Relaxed structures: P-3m1 SrZn2As2(0001) on R-3c Al2O3(0001)

4 cells of SrZn2As2(0001) on 3 of Al2O3(0001), with [2-1-10] along [10-10]; the film is strained by −2.1% and −2.1% in the plane and +1.4% along its normal. The learned potential PET-MAD placed the film on the substrate, for up to three pairs of terminations. DFT then relaxed up to 6 Å on each side of the interface, with the rest of the substrate held and the rest of the film rigid, and the same atoms of each slab alone.

The interface (48 Al, 32 As, 72 O, 16 Sr and 32 Zn atoms), relaxed in r2SCAN+rVV10:
200
Lattice="0 8.2256 0 -7.1236 -4.1128 0 0 0 60.48" pbc="T T F"
Al -2.374 -1.37 7.816
Al -4.748 2.742 7.816
Al 0.001 2.742 7.816
O -6.32 -2.845 8.009
O -4.053 -1.332 8.008
O -6.249 0.062 8.008
O -1.5 0.062 8.008
O -3.945 1.268 8.009
O -6.427 2.781 8.008
O -1.678 2.781 8.008
O -3.874 4.175 8.008
O -1.571 5.381 8.009
Al -2.374 1.37 8.891
Al -4.749 5.483 8.891
Al 0 5.483 8.891
Al -4.749 0 9.154
Al 0 0 9.154
Al -2.374 4.112 9.154
O -5.489 -1.463 10.155
O -3.112 0.089 10.155
O -5.646 1.371 10.156
O -0.896 1.371 10.156
O -3.115 2.649 10.155
O -5.486 4.202 10.155
O -0.737 4.202 10.155
O -3.271 5.484 10.156
O -0.74 6.762 10.155
Al -4.749 2.741 11.03
Al 0 2.741 11.03
Al -2.374 6.854 11.03
Al -4.749 -2.742 11.487
Al -2.375 1.371 11.487
Al 0 5.484 11.487
O -6.396 -2.631 12.332
O -3.829 -1.371 12.332
O -6.396 -0.111 12.332
O -1.647 -0.111 12.332
O -4.022 1.482 12.332
O -6.203 2.742 12.332
O -1.454 2.742 12.332
O -4.022 4.001 12.332
O -1.647 5.595 12.332
Al -4.749 0 13.17
Al 0 0 13.17
Al -2.374 4.113 13.17
Al -2.374 -1.371 13.653
Al -4.749 2.742 13.653
Al 0 2.742 13.653
O -5.476 -1.259 14.491
O -3.295 0 14.491
O -5.476 1.26 14.491
O -0.727 1.259 14.491
O -3.102 2.853 14.491
O -5.669 4.113 14.491
O -0.92 4.113 14.491
O -3.102 5.372 14.491
O -0.727 6.966 14.491
Al -4.749 -2.742 15.329
Al -2.374 1.371 15.329
Al 0 5.484 15.329
Al -4.749 0 15.812
Al 0 0 15.812
Al -2.374 4.113 15.812
O -6.203 -2.742 16.65
O -4.022 -1.482 16.65
O -6.396 0.111 16.65
O -1.647 0.111 16.65
O -3.829 1.371 16.65
O -6.396 2.63 16.65
O -1.647 2.631 16.65
O -4.022 4.224 16.65
O -1.454 5.484 16.65
Al -2.374 -1.371 17.488
Al -4.749 2.742 17.488
Al 0 2.742 17.488
Al -4.749 -2.742 17.97
Al -2.374 1.371 17.97
Al 0 5.484 17.97
O -5.669 -1.371 18.808
O -3.102 -0.111 18.808
O -5.476 1.482 18.808
O -0.727 1.482 18.808
O -3.295 2.742 18.808
O -5.476 4.001 18.808
O -0.727 4.001 18.808
O -3.102 5.595 18.808
O -0.92 6.855 18.808
Al -4.749 0 19.644
Al -2.374 4.113 19.619
Al 0 0 19.669
Al -7.12 -1.37 20.131
Al -2.377 -1.368 20.131
Al -4.75 2.739 20.131
O -1.642 2.823 20.932
O -3.859 4.123 20.934
O -1.625 5.393 20.933
O -6.391 -2.854 21.034
O -4.027 -1.266 20.968
O -6.207 0.009 20.967
O -1.457 0.005 21.033
O -4.013 1.259 20.968
O -6.4 2.848 21.034
Al -2.379 1.384 21.913
Al -4.736 5.483 21.916
Al -0.009 5.473 21.914
Al -4.749 0.001 22.236
Al -2.374 4.113 22.174
Al -0.001 0 22.332
O -3.048 2.689 23.013
O -0.805 4.242 23.013
O -3.272 5.407 23.014
O -5.455 -1.428 23.145
O -3.157 0.104 23.148
O -5.635 1.327 23.147
O -0.833 1.398 23.245
O -5.501 4.136 23.253
O -0.795 6.807 23.25
Al -2.535 -1.43 23.682
Al -7.094 -1.204 23.68
Al -4.62 2.635 23.678
Zn -1.791 1.27 25.057
Zn -5.149 5.008 25.086
Zn -0.205 6.058 25.072
Zn -4.749 0.001 25.765
As -3.783 2.22 26.027
As -0.032 3.837 26.028
As -3.32 6.279 26.032
As -0.028 0.01 26.219
Sr -2.376 4.123 28.045
Sr -5.88 -2.093 28.163
Sr -2.379 0.087 28.163
Sr -6.011 2.035 28.151
As -4.755 0.016 30.127
As -1.18 2.089 30.122
As -4.741 4.108 30.121
As -1.211 6.185 30.121
Zn -3.567 -2.044 30.858
Zn -0.005 0.013 30.858
Zn -3.567 2.069 30.858
Zn -0.005 4.125 30.858
Zn -4.75 0.014 32.724
Zn -1.188 2.07 32.724
Zn -4.75 4.127 32.724
Zn -1.188 6.183 32.724
As -3.562 -2.043 33.469
As -0.001 0.014 33.469
As -3.562 2.07 33.469
As -0.001 4.126 33.469
Sr -5.938 -2.043 35.465
Sr -2.376 0.014 35.465
Sr -5.938 2.07 35.465
Sr -2.376 4.126 35.465
As -4.753 0.015 37.462
As -1.191 2.071 37.462
As -4.753 4.127 37.462
As -1.191 6.184 37.462
Zn -3.567 -2.044 38.204
Zn -0.005 0.013 38.204
Zn -3.567 2.069 38.204
Zn -0.005 4.125 38.204
Zn -4.75 0.014 40.07
Zn -1.188 2.07 40.07
Zn -4.75 4.127 40.07
Zn -1.188 6.183 40.07
As -3.562 -2.043 40.816
As -0.001 0.014 40.816
As -3.562 2.07 40.816
As -0.001 4.126 40.816
Sr -5.938 -2.043 42.811
Sr -2.376 0.014 42.811
Sr -5.938 2.07 42.811
Sr -2.376 4.126 42.811
As -4.753 0.015 44.809
As -1.191 2.071 44.809
As -4.753 4.127 44.809
As -1.191 6.184 44.809
Zn -3.567 -2.044 45.55
Zn -0.005 0.013 45.55
Zn -3.567 2.069 45.55
Zn -0.005 4.125 45.55
Zn -4.75 0.014 47.416
Zn -1.188 2.07 47.416
Zn -4.75 4.127 47.416
Zn -1.188 6.183 47.416
As -3.562 -2.043 48.162
As -0.001 0.014 48.162
As -3.562 2.07 48.162
As -0.001 4.126 48.162
Sr -5.936 -2.042 50.157
Sr -2.374 0.015 50.157
Sr -5.936 2.071 50.157
Sr -2.374 4.128 50.157
As -4.752 0.011 52.289
As -1.19 2.067 52.289
As -4.752 4.123 52.289
As -1.19 6.18 52.289
Zn -3.564 -2.045 52.663
Zn -0.002 0.011 52.663
Zn -3.564 2.068 52.663
Zn -0.002 4.124 52.663

The strained slab of P-3m1 SrZn2As2(0001) alone (32 As, 16 Sr and 32 Zn atoms), relaxed in r2SCAN+rVV10:
80
Lattice="0 8.2256 0 -7.1236 -4.1128 0 0 0 40.32" pbc="T T F"
Zn -4.756 0.012 6.634
Zn -1.194 2.069 6.633
Zn -4.755 4.125 6.634
Zn -1.195 6.181 6.634
As -3.569 -2.045 7.016
As -0.008 0.01 7.014
As -3.569 2.067 7.014
As -0.008 4.124 7.014
Sr -5.944 -2.044 9.146
Sr -2.382 0.013 9.15
Sr -5.944 2.068 9.147
Sr -2.382 4.125 9.148
As -4.754 0.01 11.143
As -1.192 2.067 11.143
As -4.754 4.123 11.143
As -1.192 6.18 11.143
Zn -3.566 -2.047 11.881
Zn -0.004 0.009 11.881
Zn -3.566 2.065 11.881
Zn -0.004 4.122 11.881
Zn -4.749 0.011 13.747
Zn -1.187 2.067 13.747
Zn -4.749 4.123 13.747
Zn -1.187 6.18 13.747
As -3.561 -2.046 14.493
As 0.001 0.01 14.493
As -3.561 2.066 14.493
As 0.001 4.123 14.493
Sr -5.937 -2.046 16.489
Sr -2.375 0.01 16.489
Sr -5.937 2.066 16.489
Sr -2.375 4.123 16.489
As -4.751 0.011 18.486
As -1.19 2.067 18.486
As -4.751 4.124 18.486
As -1.19 6.18 18.486
Zn -3.566 -2.047 19.228
Zn -0.004 0.009 19.228
Zn -3.566 2.065 19.228
Zn -0.004 4.122 19.228
Zn -4.749 0.011 21.094
Zn -1.187 2.067 21.094
Zn -4.749 4.123 21.094
Zn -1.187 6.18 21.094
As -3.561 -2.046 21.839
As 0.001 0.01 21.839
As -3.561 2.066 21.839
As 0.001 4.123 21.839
Sr -5.937 -2.046 23.835
Sr -2.375 0.01 23.835
Sr -5.937 2.066 23.835
Sr -2.375 4.123 23.835
As -4.751 0.011 25.832
As -1.19 2.067 25.832
As -4.751 4.124 25.832
As -1.19 6.18 25.832
Zn -3.566 -2.047 26.574
Zn -0.004 0.009 26.574
Zn -3.566 2.065 26.574
Zn -0.004 4.122 26.574
Zn -4.749 0.011 28.44
Zn -1.187 2.067 28.44
Zn -4.749 4.123 28.44
Zn -1.187 6.18 28.44
As -3.561 -2.046 29.185
As 0.001 0.01 29.185
As -3.561 2.066 29.185
As 0.001 4.123 29.185
Sr -5.935 -2.045 31.181
Sr -2.373 0.011 31.181
Sr -5.935 2.068 31.181
Sr -2.373 4.124 31.181
As -4.751 0.007 33.313
As -1.189 2.063 33.313
As -4.751 4.12 33.313
As -1.189 6.176 33.313
Zn -3.563 -2.049 33.687
Zn -0.001 0.008 33.687
Zn -3.563 2.064 33.687
Zn -0.001 4.12 33.687
